Relaxed structures from a DFT study of these cases:
- tetrakis(dimethylamido)hafnium adsorbed on hydroxylated wurtzite ZnO(0001), with 5.6 bridging OH per nm²
- the reaction O-H* + Hf(NMe2)4 → O-Hf(NMe2)3* + HNMe2 (Hf(NMe2)4 = tetrakis(dimethylamido)hafnium) on hydroxylated wurtzite ZnO(0001), with 5.6 bridging OH per nm²
- the reaction Hf(NMe2)4 → Hf(NMe2)3* + NMe2* (with further changes of bonds; Hf(NMe2)4 = tetrakis(dimethylamido)hafnium) on hydroxylated wurtzite ZnO(0001), with 5.6 bridging OH per nm²

They can include metastable forms and reference structures, such as a clean host or a free molecule. Learned potentials proposed many of the starting structures, and made any amorphous part.

A slab (C8H36HfN4O54Zn48), relaxed in r2SCAN+rVV10 with the first 54 atoms held:
151
Lattice="11.174 0 0 -5.587 9.677 0 0 0 35" pbc="T T F"
H 0.863 1.576 6
H 6.45 1.576 6
H 0.863 4.802 6
H 6.45 4.802 6
H 0.863 8.027 6
H 6.45 8.027 6
O 0.86 1.577 6.964
O 6.447 1.577 6.964
O 3.672 3.197 6.997
O 9.259 3.197 6.997
O 0.86 4.803 6.964
O 6.447 4.803 6.964
O -1.915 6.423 6.997
O 3.672 6.423 6.997
O 0.86 8.028 6.964
O 6.447 8.029 6.964
O -1.915 9.648 6.997
O 3.672 9.648 6.997
Zn 4.475 1.585 7.592
Zn 10.062 1.585 7.592
Zn 1.898 3.19 7.626
Zn 7.486 3.19 7.626
Zn -1.112 4.81 7.592
Zn 4.475 4.81 7.592
Zn -3.688 6.416 7.626
Zn 1.898 6.416 7.626
Zn -1.112 8.036 7.592
Zn 4.475 8.036 7.592
Zn -3.688 9.642 7.626
Zn 1.898 9.642 7.626
O 4.606 1.587 9.586
O 10.193 1.587 9.586
O 1.752 3.179 9.559
O 7.339 3.179 9.559
O -0.981 4.812 9.586
O 4.606 4.812 9.586
O 1.752 6.405 9.559
O 7.339 6.405 9.559
O -0.981 8.038 9.586
O 4.606 8.038 9.586
O -3.836 9.63 9.559
O 1.752 9.63 9.559
Zn 3.638 3.2 10.166
Zn 9.225 3.2 10.166
Zn -1.949 6.425 10.166
Zn 3.638 6.425 10.166
Zn -1.949 9.651 10.166
Zn 3.638 9.651 10.166
Zn 0.864 1.565 10.272
Zn 6.451 1.565 10.272
Zn 0.864 4.791 10.272
Zn 6.451 4.79 10.272
Zn 0.864 8.016 10.272
Zn 6.451 8.016 10.272
O 3.619 3.171 12.128
O -1.939 6.44 12.146
O 3.605 6.374 12.112
O 3.627 9.616 12.121
O 0.825 1.533 12.18
O 6.459 1.621 12.245
O 9.191 3.257 12.177
O 0.832 4.779 12.214
O 6.508 4.811 12.237
O 0.887 8.019 12.23
O 6.432 7.992 12.209
O -1.971 9.669 12.17
Zn 10.11 1.595 12.694
Zn 4.589 4.79 12.695
Zn 4.57 1.599 12.821
Zn 1.761 3.144 12.791
Zn -1.017 8.046 12.768
Zn 4.536 7.98 12.758
Zn 1.805 9.665 12.833
Zn -1.026 4.856 12.88
Zn 1.8 6.362 12.874
Zn 7.425 6.444 12.915
Zn -3.843 9.617 12.859
Zn 7.388 3.208 12.992
O 10.01 1.583 14.617
O 4.647 4.697 14.621
O 1.723 2.979 14.711
O 4.423 7.868 14.685
O -0.952 8.134 14.731
O 7.422 0.012 14.802
O 4.573 1.639 14.816
O 1.78 6.29 14.833
O -3.926 9.583 14.809
O -0.988 4.955 14.864
O -3.684 6.523 14.886
O 7.394 3.245 15.062
Zn 3.549 0.004 15.228
Zn 0.936 7.994 15.223
Zn 3.554 3.245 15.291
Zn 3.72 9.574 15.302
Zn -1.815 3.249 15.382
Zn 6.422 4.951 15.386
Zn 0.622 1.48 15.491
Zn 0.905 4.59 15.541
Zn 3.675 6.193 15.51
Zn 6.223 7.984 15.55
Zn 6.404 1.514 15.57
Zn -1.836 6.602 15.623
O -0.174 3.051 16.679
O 2.747 4.587 16.696
O 5.446 6.279 16.688
O 5.279 9.553 16.675
O 3.523 0.007 17.198
O 1.14 8.118 17.188
H 3.068 0.779 17.54
H 1.459 7.269 17.508
N 6.237 1.196 17.6
H -0.22 3.017 17.638
H 2.85 4.469 17.645
H 5.448 6.23 17.648
H 5.146 9.569 17.627
H 4.525 2.435 17.71
H 6.059 3.325 17.676
N -1.573 6.983 17.653
H 8.161 0.352 17.778
H 8.151 2.132 17.799
H 0.107 5.689 17.771
H -1.451 4.877 17.935
H -3.497 7.835 17.877
C 7.61 1.228 18.127
C 5.56 2.417 18.062
H -3.449 6.076 18.112
C -0.899 5.793 18.19
C -2.904 7.015 18.284
Hf -0.447 8.941 18.34
H 2.55 8.027 19.109
H 2.13 0.145 19.177
H 7.628 1.227 19.228
H 5.543 2.496 19.155
H -0.802 5.832 19.281
H -2.832 7.152 19.375
H 2.606 1.769 19.739
H 2.071 6.468 19.822
N 4.117 0.27 19.892
C 2.73 0.681 19.916
C 1.977 7.568 19.916
N 0.595 8.004 19.916
H 2.272 0.485 20.898
H 2.477 7.832 20.861
H 5.827 0.571 21.075
C 4.765 0.817 21.067
H 4.667 1.915 21.107
C -0.018 7.533 21.143
H 0.058 6.437 21.234
H -1.074 7.804 21.178
H 4.32 0.437 22.001
H 0.472 7.95 22.037

A slab (H12O54Zn48), relaxed in r2SCAN+rVV10 with the first 54 atoms held:
114
Lattice="11.174 0 0 -5.587 9.677 0 0 0 35" pbc="T T F"
H 0.863 1.576 6
H 6.45 1.576 6
H 0.863 4.802 6
H 6.45 4.802 6
H 0.863 8.027 6
H 6.45 8.027 6
O 0.86 1.577 6.964
O 6.447 1.577 6.964
O 3.672 3.197 6.997
O 9.259 3.197 6.997
O 0.86 4.803 6.964
O 6.447 4.803 6.964
O -1.915 6.423 6.997
O 3.672 6.423 6.997
O 0.86 8.028 6.964
O 6.447 8.029 6.964
O -1.915 9.648 6.997
O 3.672 9.648 6.997
Zn 4.475 1.585 7.592
Zn 10.062 1.585 7.592
Zn 1.898 3.19 7.626
Zn 7.486 3.19 7.626
Zn -1.112 4.81 7.592
Zn 4.475 4.81 7.592
Zn -3.688 6.416 7.626
Zn 1.898 6.416 7.626
Zn -1.112 8.036 7.592
Zn 4.475 8.036 7.592
Zn -3.688 9.642 7.626
Zn 1.898 9.642 7.626
O 4.606 1.587 9.586
O 10.193 1.587 9.586
O 1.752 3.179 9.559
O 7.339 3.179 9.559
O -0.981 4.812 9.586
O 4.606 4.812 9.586
O 1.752 6.405 9.559
O 7.339 6.405 9.559
O -0.981 8.038 9.586
O 4.606 8.038 9.586
O -3.836 9.63 9.559
O 1.752 9.63 9.559
Zn 3.638 3.2 10.166
Zn 9.225 3.2 10.166
Zn -1.949 6.425 10.166
Zn 3.638 6.425 10.166
Zn -1.949 9.651 10.166
Zn 3.638 9.651 10.166
Zn 0.864 1.565 10.272
Zn 6.451 1.565 10.272
Zn 0.864 4.791 10.272
Zn 6.451 4.79 10.272
Zn 0.864 8.016 10.272
Zn 6.451 8.016 10.272
O 3.59 3.219 12.122
O 3.591 6.414 12.115
O 3.631 9.616 12.111
O 0.84 1.499 12.209
O 6.449 1.62 12.235
O 9.181 3.181 12.173
O 0.867 4.775 12.199
O 6.464 4.787 12.233
O -1.928 6.447 12.178
O 0.9 8.019 12.213
O 6.445 8.057 12.209
O -1.952 9.661 12.167
Zn -1.001 4.774 12.74
Zn 10.126 1.537 12.782
Zn 4.543 1.635 12.75
Zn 1.747 3.128 12.822
Zn 4.538 4.833 12.754
Zn 7.352 6.445 12.793
Zn 4.54 8.001 12.793
Zn -0.96 8.088 12.766
Zn 1.819 9.658 12.826
Zn 1.795 6.378 12.926
Zn 7.375 3.201 12.979
Zn -3.781 9.622 12.967
O 10.021 1.487 14.716
O 4.508 1.772 14.707
O -1.004 4.82 14.717
O 4.557 4.84 14.68
O 4.533 7.905 14.701
O 7.401 0.063 14.76
O 1.662 2.972 14.751
O -3.737 6.5 14.767
O -0.869 8.087 14.79
O 1.676 6.303 14.853
Zn -1.858 6.483 14.931
O -3.673 9.571 14.946
O 7.354 3.257 15.077
Zn 3.504 3.336 15.298
Zn 3.799 0.059 15.403
Zn 6.337 1.551 15.392
Zn 9.335 3.174 15.388
Zn 6.354 4.973 15.388
Zn 0.665 1.451 15.532
Zn 1.019 8.077 15.472
Zn 3.675 9.476 15.511
Zn 0.876 4.615 15.565
Zn 6.298 8.011 15.572
Zn 3.59 6.368 15.693
O 5.346 0.291 16.748
O -0.275 3.243 16.736
O 2.744 4.599 16.731
O 2.646 8.037 16.747
O 5.472 9.626 16.732
O 5.635 6.324 16.755
H 5.221 0.493 17.679
H -0.358 3.265 17.692
H 2.782 4.423 17.674
H 5.718 6.261 17.709
H 2.566 8.107 17.701
H 5.437 9.637 17.691
